Relaxed surfaces of Ta2Ga3Al3 (P-4m2)

Miller indices refer to the conventional cell with roughly a = 3.8 Å, c = 8.7 Å. A slab's termination, or an adsorbate's site, needn't be the most stable one. Unless it was free, the lattice is the bulk crystal's, which may come from another functional.

A (112) slab (15 Al, 15 Ga and 10 Ta atoms), relaxed in r2SCAN:
40
Lattice="5.3799 0 0 0 10.1557 0 0 0 24.0919" pbc="T T F"
Ga 1.353 4.664 7.117
Ga 1.359 9.811 7.164
Al 2.747 2.216 7.425
Al 5.346 2.213 7.427
Al 2.704 7.264 7.498
Ga 5.296 7.275 7.489
Ta 4.04 4.709 7.579
Ta 4.037 9.766 7.579
Al 0.005 0.757 9.721
Al 2.676 0.756 9.72
Ga 4.04 3.203 9.707
Ta 1.35 3.316 9.743
Al 0.015 5.832 9.757
Ga 2.689 5.834 9.759
Ta 1.341 8.379 9.757
Ga 4.033 8.392 9.791
Ga 1.349 1.862 11.995
Ta 4.04 1.922 12.04
Al 2.697 4.456 12.046
Ga 5.374 4.456 12.046
Al 2.697 9.534 12.046
Al 5.371 9.534 12.046
Ga 1.349 7.05 12.097
Ta 4.04 6.989 12.052
Ta 1.341 0.533 14.335
Ga 4.033 0.52 14.301
Al 0.015 3.079 14.334
Ga 2.689 3.077 14.333
Ta 1.35 5.595 14.349
Ga 4.04 5.708 14.385
Al 0.005 8.155 14.371
Al 2.676 8.155 14.372
Ta 4.04 4.203 16.513
Ta 4.037 9.302 16.513
Al 2.704 1.647 16.594
Ga 5.296 1.637 16.603
Al 2.747 6.695 16.667
Al 5.346 6.699 16.665
Ga 1.359 9.256 16.928
Ga 1.353 4.247 16.975

A (101) slab (18 Al, 18 Ga and 12 Ta atoms), relaxed in r2SCAN with the first 20 atoms held:
48
Lattice="7.6084 0 0 0 9.4163 0 0 0 25.3899" pbc="T T F"
Ga 1.902 4.316 10.93
Ga 5.706 4.316 10.93
Ga 0 9.138 10.98
Ga 3.804 9.138 10.98
Al 1.902 1.634 11.825
Al 5.706 1.634 11.825
Ga 0 6.343 11.825
Ga 3.804 6.343 11.825
Ta 0 3.607 12.696
Ta 3.804 3.607 12.696
Ta 1.902 8.31 12.694
Ta 5.706 8.31 12.694
Al 0 0.866 13.565
Al 3.804 0.866 13.565
Al 1.902 5.574 13.565
Al 5.706 5.574 13.565
Ga 1.902 2.779 14.41
Ga 5.706 2.779 14.41
Ga 0 7.601 14.46
Ga 3.804 7.601 14.46
Ga 7.592 1.545 7.609
Ga 1.936 6.237 7.634
Al 1.895 3.211 8.316
Al 5.716 3.259 8.298
Ga 0.021 7.872 8.388
Ga 3.777 7.976 8.358
Ta 1.871 0.394 9.276
Ta 5.739 0.365 9.263
Ta 0.02 5.113 9.287
Ta 3.781 5.088 9.278
Al 3.816 2.319 9.919
Al 5.686 7.032 9.951
Al 7.6 2.396 10.111
Al 1.917 7.095 10.156
Ga 3.799 4.821 15.248
Al 5.716 0.101 15.287
Al 1.889 0.165 15.479
Ga 0.008 4.896 15.493
Ta 3.824 2.092 16.096
Ta 7.586 2.118 16.108
Ta 1.923 6.828 16.11
Ta 5.689 6.796 16.095
Al 1.947 3.983 17.034
Al 5.657 4.008 17.031
Al 3.843 8.719 17.074
Al 7.568 8.675 17.089
Ga 5.725 1.089 17.777
Ga 3.791 5.756 17.774

A (001) slab (6 Al, 6 Ga and 4 Ta atoms), relaxed in r2SCAN with the first 8 atoms held:
16
Lattice="3.8042 0 0 0 3.8042 0 0 0 29.9766" pbc="T T F"
Al 0 0 11.757
Al 1.902 1.902 11.757
Ga 0 1.902 13.848
Ta 1.902 0 13.913
Ga 0 0 16.064
Al 1.902 1.902 16.064
Ta 0 1.902 18.214
Ga 1.902 0 18.279
Ga 0 0 7.39
Al 1.902 1.902 7.462
Ga 1.902 0 9.574
Ta 0 1.902 9.592
Al 0 0 20.422
Al 1.902 1.902 20.422
Ta 1.902 0 22.472
Ga 0 1.902 22.853

A (113) slab (36 Al, 36 Ga and 24 Ta atoms), relaxed in r2SCAN:
96
Lattice="5.3799 0 0 0 23.6066 0 0 0 26.6782" pbc="T T F"
Ga 0.019 0.281 7.331
Al 2.67 0.193 7.44
Ga 1.352 2.661 7.71
Ga 4.04 14.476 7.86
Ta 4.035 2.501 8.088
Ta 1.351 14.297 8.139
Al 2.746 5.012 8.433
Al 5.346 5.004 8.437
Al 0.067 16.803 8.388
Al 2.64 16.801 8.388
Ga 4.048 19.2 8.521
Ga 1.359 7.434 8.569
Ta 4.043 7.411 9.043
Ta 1.348 19.208 8.995
Ga 2.657 21.709 9.238
Al 5.373 21.715 9.24
Al 2.716 9.837 9.426
Ga 5.276 9.869 9.4
Ga 1.331 12.131 9.519
Ta 4.018 12.418 9.838
Ga 4.039 0.574 9.862
Ta 1.343 0.662 9.916
Al 0.002 3.13 10.409
Al 2.68 3.131 10.405
Al 0.015 14.905 10.385
Al 2.679 14.91 10.39
Ga 1.35 17.305 10.812
Ga 4.043 5.519 10.853
Ta 1.353 5.632 10.903
Ta 4.041 17.408 10.867
Ga 0.01 19.906 11.311
Al 2.708 19.906 11.311
Al 0.012 8.086 11.394
Ga 2.694 8.079 11.404
Ta 1.333 10.588 11.849
Ga 1.349 22.389 11.793
Ta 4.035 22.391 11.831
Ga 4.026 10.636 11.86
Al 0 13.076 12.32
Al 2.661 13.073 12.321
Al 2.695 1.3 12.363
Al 5.377 1.295 12.365
Ga 1.351 3.761 12.828
Ga 4.035 15.54 12.794
Ta 1.346 15.568 12.85
Ta 4.041 3.794 12.888
Al 0.01 18.094 13.302
Ga 2.687 18.094 13.302
Al 2.7 6.281 13.376
Ga 5.377 6.281 13.376
Ta 4.036 8.807 13.828
Ta 1.351 20.581 13.79
Ga 1.345 8.835 13.885
Ga 4.041 20.614 13.851
Al 0.005 23.075 14.315
Al 2.687 23.08 14.313
Al 2.69 11.299 14.359
Al 5.351 11.302 14.357
Ta 1.345 1.984 14.848
Ga 1.336 13.739 14.818
Ta 4.023 13.787 14.829
Ga 4.039 1.986 14.885
Ga 0.004 16.296 15.274
Al 2.702 16.289 15.285
Al 0.018 4.469 15.367
Ga 2.7 4.469 15.367
Ta 1.351 6.967 15.811
Ta 4.043 18.743 15.775
Ga 1.353 18.857 15.825
Ga 4.04 7.071 15.867
Al 2.704 9.47 16.293
Al 5.369 9.465 16.288
Al 2.692 21.245 16.269
Al 5.37 21.244 16.274
Ta 4.032 0.106 16.762
Ga 1.349 0.194 16.816
Ta 1.328 11.958 16.84
Ga 4.021 12.244 17.16
Al 0.026 14.539 17.252
Ga 2.586 14.506 17.279
Al 2.683 2.66 17.438
Ga 5.347 2.666 17.44
Ta 1.353 16.964 17.636
Ta 4.038 5.168 17.683
Ga 4.049 16.942 18.109
Ga 1.359 5.175 18.157
Al 0.056 19.363 18.245
Al 2.656 19.371 18.241
Al 2.757 7.572 18.29
Al 5.33 7.574 18.29
Ta 4.041 10.078 18.539
Ta 1.345 21.874 18.59
Ga 1.35 9.899 18.818
Ga 4.042 21.714 18.968
Al 5.36 0.575 19.238
Ga 2.709 0.487 19.347

A (111) slab (24 Al, 24 Ga and 16 Ta atoms), relaxed in r2SCAN:
64
Lattice="5.3799 0 0 0 18.0478 0 0 0 25.1707" pbc="T T F"
Al 2.662 17.801 7.712
Ga 5.373 17.818 7.693
Ga 3.994 6.395 7.818
Ga 1.37 15.307 7.829
Ta 1.314 6.415 8.207
Ta 4.057 15.542 8.29
Al 0.022 4.085 8.698
Al 2.619 4.082 8.708
Al 2.769 13.116 8.708
Al 5.356 13.117 8.707
Ga 4.015 1.772 9.03
Ga 1.386 10.72 9.104
Ta 1.324 1.541 9.371
Ta 4.065 10.679 9.494
Ga 5.378 8.257 9.684
Al 2.696 8.235 9.752
Al 0.002 17.157 10.182
Ga 2.7 17.156 10.191
Ga 1.319 5.647 10.664
Ta 4.01 5.706 10.679
Ga 4.052 14.637 10.729
Ta 1.362 14.747 10.716
Al 2.696 3.277 11.284
Al 5.344 3.278 11.283
Al 0.023 12.312 11.305
Al 2.695 12.31 11.302
Ta 4.025 0.853 11.942
Ta 1.364 9.89 11.874
Ga 4.055 9.874 11.933
Ga 1.334 0.907 11.952
Al 0.004 7.449 12.43
Ga 2.686 7.454 12.415
Al 2.694 16.415 12.741
Ga 5.375 16.411 12.755
Ga 4.024 4.909 13.218
Ta 1.335 4.963 13.229
Ga 1.365 13.99 13.237
Ta 4.054 13.974 13.297
Al 0.006 2.539 13.886
Al 2.654 2.539 13.887
Al 0.005 11.554 13.869
Al 2.713 11.552 13.866
Ga 1.362 9.227 14.442
Ta 1.32 0.11 14.492
Ga 4.009 0.169 14.506
Ta 4.052 9.117 14.455
Ga 0.01 6.708 14.979
Al 2.692 6.708 14.988
Al 0.006 15.629 15.419
Ga 2.688 15.607 15.487
Ta 1.375 13.185 15.677
Ta 4.014 4.275 15.8
Ga 1.325 4.045 16.14
Ga 4.076 13.144 16.067
Al 2.712 1.731 16.473
Al 5.308 1.734 16.462
Al 0.079 10.748 16.463
Al 2.667 10.748 16.464
Ta 1.368 8.322 16.881
Ta 4.004 17.449 16.963
Ga 4.06 8.558 17.342
Ga 1.304 17.469 17.353
Ga 2.683 6.046 17.478
Al 5.352 6.063 17.459

A (113) slab (18 Al, 18 Ga and 12 Ta atoms), relaxed in r2SCAN with the first 20 atoms held:
48
Lattice="5.3799 0 0 2.69 11.8033 0 0 0 26.1894" pbc="T T F"
Ga 4.035 5.589 10.843
Ta 1.345 5.636 10.887
Ga 2.69 8.125 11.376
Al 5.38 8.125 11.376
Ta 6.725 10.614 11.865
Ga 4.035 10.661 11.909
Al 2.69 1.304 12.358
Al 5.38 1.304 12.358
Ga 1.345 3.75 12.806
Ta 4.035 3.797 12.85
Al 2.69 6.286 13.339
Ga 5.38 6.286 13.339
Ta 4.035 8.775 13.828
Ga 6.725 8.822 13.872
Al 2.69 11.268 14.321
Al 5.38 11.268 14.321
Ga 4.035 1.91 14.769
Ta 1.345 1.958 14.813
Ga 2.69 4.447 15.302
Al 5.38 4.447 15.302
Ga 5.395 0.281 7.348
Al 2.667 0.194 7.453
Ga 1.347 2.673 7.708
Ta 4.029 2.506 8.077
Al 2.741 5.024 8.425
Al 5.335 5.018 8.427
Ga 6.732 7.445 8.556
Ta 4.031 7.439 9.029
Al 2.684 9.924 9.299
Ga 5.337 9.92 9.295
Ga 4.035 0.583 9.863
Ta 1.338 0.66 9.924
Al 2.677 3.141 10.392
Al 5.374 3.143 10.393
Ta 6.732 6.927 15.8
Ga 4.041 7.026 15.846
Al 2.709 9.443 16.277
Al 5.367 9.438 16.272
Ta 4.023 0.133 16.81
Ga 1.337 0.402 17.132
Al 2.721 2.691 17.255
Ga 5.278 2.658 17.276
Ta 4.045 5.129 17.652
Ga 1.361 5.113 18.124
Al 2.758 7.534 18.268
Al 5.336 7.537 18.267
Ta 4.045 10.041 18.525
Ga 6.732 9.877 18.8

A (213) slab (21 Al, 21 Ga and 14 Ta atoms), relaxed in r2SCAN with the first 22 atoms held:
56
Lattice="8.5064 0 0 -1.7013 10.0122 0 0 0 25.0821" pbc="T T F"
Ga 3.403 3.469 10.711
Al 2.552 8.475 10.711
Ta 5.104 1.185 11.076
Ta 4.253 6.187 11.079
Al 5.954 3.903 11.443
Al 5.104 8.909 11.443
Ga 7.656 1.563 11.841
Ga 6.805 6.676 11.778
Ga 0 4.336 12.175
Al -0.851 9.342 12.175
Ta 1.701 2.052 12.54
Ta 0.851 7.054 12.542
Al 2.552 4.77 12.907
Al 1.701 9.776 12.907
Ga 3.403 7.543 13.241
Ga 4.253 2.43 13.305
Al 5.954 0.197 13.639
Ga 5.104 5.203 13.639
Ta 6.805 2.92 14.003
Ta 5.954 7.921 14.006
Al 0 0.631 14.371
Al -0.851 5.637 14.371
Ga -0.788 8.704 7.584
Al 0.816 6.625 7.781
Ga 1.792 1.843 7.879
Ta 2.527 4.485 8.3
Ta 1.675 9.528 8.294
Al 4.267 2.177 8.517
Al 3.326 7.181 8.451
Ga 5.163 4.911 8.58
Ga 4.287 9.967 8.575
Al 5.973 7.571 9.231
Ga 6.864 2.612 9.258
Ta 0.003 0.327 9.614
Ta -0.854 5.337 9.648
Al 0.813 3.08 9.956
Al 0.021 8.043 10.019
Ga 1.693 5.858 10.331
Ga 2.544 0.778 10.377
Ga 0.004 8.342 14.702
Ga 0.855 3.244 14.752
Al 2.538 1.058 15.078
Ga 1.751 6.016 15.161
Ta 3.404 3.77 15.425
Ta 2.563 8.782 15.439
Al 4.233 6.487 15.833
Al 5.052 1.534 15.871
Ga 5.888 4.196 16.511
Ga 5.037 9.156 16.497
Al 7.719 1.932 16.624
Ga 6.859 6.941 16.585
Ta 0.027 4.613 16.794
Ta -0.857 9.606 16.792
Al 0.829 7.338 17.209
Al 1.758 2.445 17.285
Ga 3.312 0.227 17.527

A (114) slab (21 Al, 21 Ga and 14 Ta atoms), relaxed in r2SCAN with the first 24 atoms held:
56
Lattice="5.3799 0 0 0 13.7829 0 0 0 27.5103" pbc="T T F"
Ga 0 5.383 11.655
Al 2.69 5.383 11.655
Al 0 12.275 11.655
Al 2.69 12.275 11.655
Ga 4.035 0.849 12.447
Ta 1.345 0.889 12.498
Ga 1.345 7.818 12.544
Ta 4.035 7.777 12.493
Al 0 3.283 13.336
Ga 2.69 3.283 13.336
Al 0 10.175 13.336
Al 2.69 10.175 13.336
Ga 1.345 12.531 14.128
Ta 1.345 5.677 14.174
Ga 4.035 5.718 14.225
Ta 4.035 12.572 14.179
Ga 0 1.183 15.017
Al 2.69 1.183 15.017
Al 0 8.075 15.017
Al 2.69 8.075 15.017
Ga 4.035 10.432 15.809
Ga 1.345 3.618 15.906
Ta 4.035 3.577 15.855
Ta 1.345 10.472 15.86
Ga 4.046 0.474 7.434
Ta 1.358 0.256 7.706
Al 0.069 2.727 8.283
Al 2.649 2.727 8.283
Ga 4.051 5.121 8.759
Ga 1.35 11.735 8.879
Ta 1.357 5.04 9.228
Ta 4.041 12.078 9.185
Al 0.019 0.595 10.01
Al 2.687 0.599 10.013
Al 0.031 7.397 9.978
Ga 2.589 7.429 9.969
Ga 4.032 9.722 10.42
Ga 1.352 2.914 10.757
Ta 4.043 3.018 10.814
Ta 1.339 9.86 10.781
Al 2.687 5.958 16.694
Al 5.375 5.958 16.695
Ga 2.632 12.922 16.773
Al 5.36 12.907 16.818
Ta 1.345 1.521 17.434
Ta 4.032 8.336 17.509
Ga 1.346 8.381 17.553
Ga 4.047 1.46 17.914
Al 2.713 10.678 18.335
Al 0.061 3.806 18.391
Al 2.642 3.816 18.389
Ga 5.379 10.685 18.417
Ta 1.347 6.269 19.083
Ga 4.048 5.993 19.395
Al 5.351 8.454 20.046
Ga 2.774 8.273 20.186

A (114) slab (21 Al, 21 Ga and 14 Ta atoms), relaxed in r2SCAN:
56
Lattice="5.3799 0 0 0 13.7829 0 0 0 26.6719" pbc="T T F"
Ga 4.045 0.511 7.434
Ta 1.36 0.299 7.667
Ga 5.348 9.632 8.16
Al 0.074 2.725 8.287
Al 2.646 2.724 8.288
Al 2.699 9.589 8.279
Ga 4.054 5.067 8.751
Ga 1.327 11.788 8.805
Ta 4.019 12.006 9.125
Ta 1.353 5.01 9.223
Al 5.369 7.433 9.824
Ga 2.643 7.412 9.866
Al 0.021 0.567 9.998
Al 2.682 0.572 10.005
Ga 4.039 9.854 10.744
Ga 1.355 2.874 10.759
Ta 4.046 2.977 10.823
Ta 1.34 9.867 10.802
Ga 0.008 5.361 11.617
Al 2.706 5.357 11.625
Al 0.002 12.259 11.639
Al 2.668 12.258 11.64
Ga 1.34 7.773 12.444
Ga 4.04 0.842 12.464
Ta 1.349 0.87 12.529
Ta 4.027 7.77 12.453
Al 0.011 3.283 13.336
Ga 2.694 3.283 13.336
Al 2.678 10.175 13.336
Al 5.371 10.175 13.336
Ta 1.349 5.697 14.143
Ga 4.04 5.724 14.208
Ga 1.34 12.576 14.228
Ta 4.027 12.579 14.218
Al 2.706 1.21 15.047
Al 0.002 8.09 15.033
Al 2.668 8.091 15.032
Ga 0.008 1.205 15.055
Ta 4.046 3.59 15.849
Ga 1.355 3.692 15.913
Ta 1.34 10.482 15.87
Ga 4.039 10.495 15.928
Al 0.021 5.999 16.674
Al 2.682 5.994 16.666
Ga 2.643 12.937 16.805
Al 5.369 12.916 16.848
Ta 1.353 1.557 17.449
Ta 4.019 8.343 17.547
Ga 4.054 1.5 17.921
Ga 1.327 8.562 17.867
Al 0.074 3.841 18.385
Al 2.646 3.842 18.384
Al 2.699 10.761 18.393
Ga 5.348 10.718 18.511
Ta 1.36 6.267 19.005
Ga 4.045 6.055 19.238

A (111) slab (12 Al, 12 Ga and 8 Ta atoms), relaxed in r2SCAN with the first 12 atoms held:
32
Lattice="5.3799 0 0 2.69 9.0239 0 0 0 24.5473" pbc="T T F"
Ga 6.725 5.706 10.641
Ta 4.035 5.768 10.66
Al 2.69 3.309 11.301
Al 5.38 3.309 11.301
Ta 4.035 0.85 11.943
Ga 1.345 0.912 11.962
Ga 2.69 7.42 12.585
Al 5.38 7.42 12.585
Ga 4.035 4.904 13.209
Ta 6.725 4.966 13.228
Al 2.69 2.507 13.869
Al 5.38 2.507 13.869
Ga 2.686 8.879 7.625
Al 5.357 8.868 7.646
Ga 4.048 6.35 7.751
Ta 6.738 6.576 8.21
Al 2.65 4.155 8.663
Al 5.426 4.15 8.667
Ga 4.028 1.848 9.008
Ta 1.335 1.592 9.373
Al 2.688 8.197 10.089
Ga 5.383 8.194 10.096
Ta 1.335 0.092 14.466
Ga 4.025 0.129 14.479
Al 2.695 6.614 15.282
Ga 5.378 6.596 15.333
Ta 4.051 4.177 15.678
Ga 1.371 4.17 16.043
Al 2.746 1.728 16.437
Al 5.326 1.735 16.429
Ta 6.707 8.381 16.926
Ga 4.01 8.452 17.304

A (115) slab (24 Al, 24 Ga and 16 Ta atoms), relaxed in r2SCAN with the first 26 atoms held:
64
Lattice="5.3799 0 0 2.69 15.9716 0 0 0 27.2357" pbc="T T F"
Al 2.69 13.764 11.442
Al 5.38 13.764 11.442
Ta 6.725 9.203 11.802
Ga 4.035 9.238 11.857
Al 2.69 4.645 12.167
Ga 5.38 4.645 12.167
Ta 1.345 0.088 12.532
Ga 4.035 0.053 12.477
Al 2.69 11.499 12.893
Al 5.38 11.499 12.893
Ta 4.035 6.938 13.253
Ga 1.345 6.973 13.308
Ga 2.69 2.38 13.618
Al 5.38 2.38 13.618
Ga 4.035 13.759 13.928
Ta 6.725 13.794 13.983
Al 2.69 9.233 14.343
Al 5.38 9.233 14.343
Ta 1.345 4.673 14.704
Ga 4.035 4.708 14.758
Al 2.69 0.115 15.069
Ga 5.38 0.115 15.069
Ta 4.035 11.529 15.434
Ga 6.725 11.494 15.379
Al 2.69 6.968 15.794
Al 5.38 6.968 15.794
Ga 4.043 0.254 7.454
Ta 1.358 0.035 7.659
Ga 2.694 11.539 7.662
Al 5.377 11.451 7.811
Al 2.642 2.379 8.534
Al 5.45 2.38 8.536
Ga 4.027 13.627 8.607
Ta 6.718 13.751 8.904
Ga 4.052 4.657 9.26
Al 2.705 9.246 9.325
Ga 5.352 9.213 9.304
Ta 1.35 4.55 9.73
Al 0.02 0.045 10.001
Al 2.678 0.049 10.008
Ga 6.73 11.485 10.326
Ta 4.035 11.488 10.366
Ga 2.641 6.851 10.635
Al 5.364 6.861 10.603
Ga 1.351 2.268 11.008
Ta 4.041 2.361 11.087
Ta 4.04 2.39 16.14
Ga 1.35 2.492 16.22
Al 2.672 13.841 16.624
Ga 5.33 13.865 16.59
Ta 6.721 9.243 16.883
Al 2.688 4.703 17.202
Al 5.394 4.706 17.203
Ga 4.032 9.338 17.245
Ta 1.344 0.219 17.511
Al 5.408 11.553 17.937
Ga 4.047 0.102 17.972
Ga 2.673 11.487 18.035
Ta 4.04 6.882 18.274
Ga 1.348 7.221 18.618
Al 2.643 2.408 18.698
Al 5.445 2.412 18.699
Ta 1.353 4.81 19.532
Ga 4.042 4.538 19.779
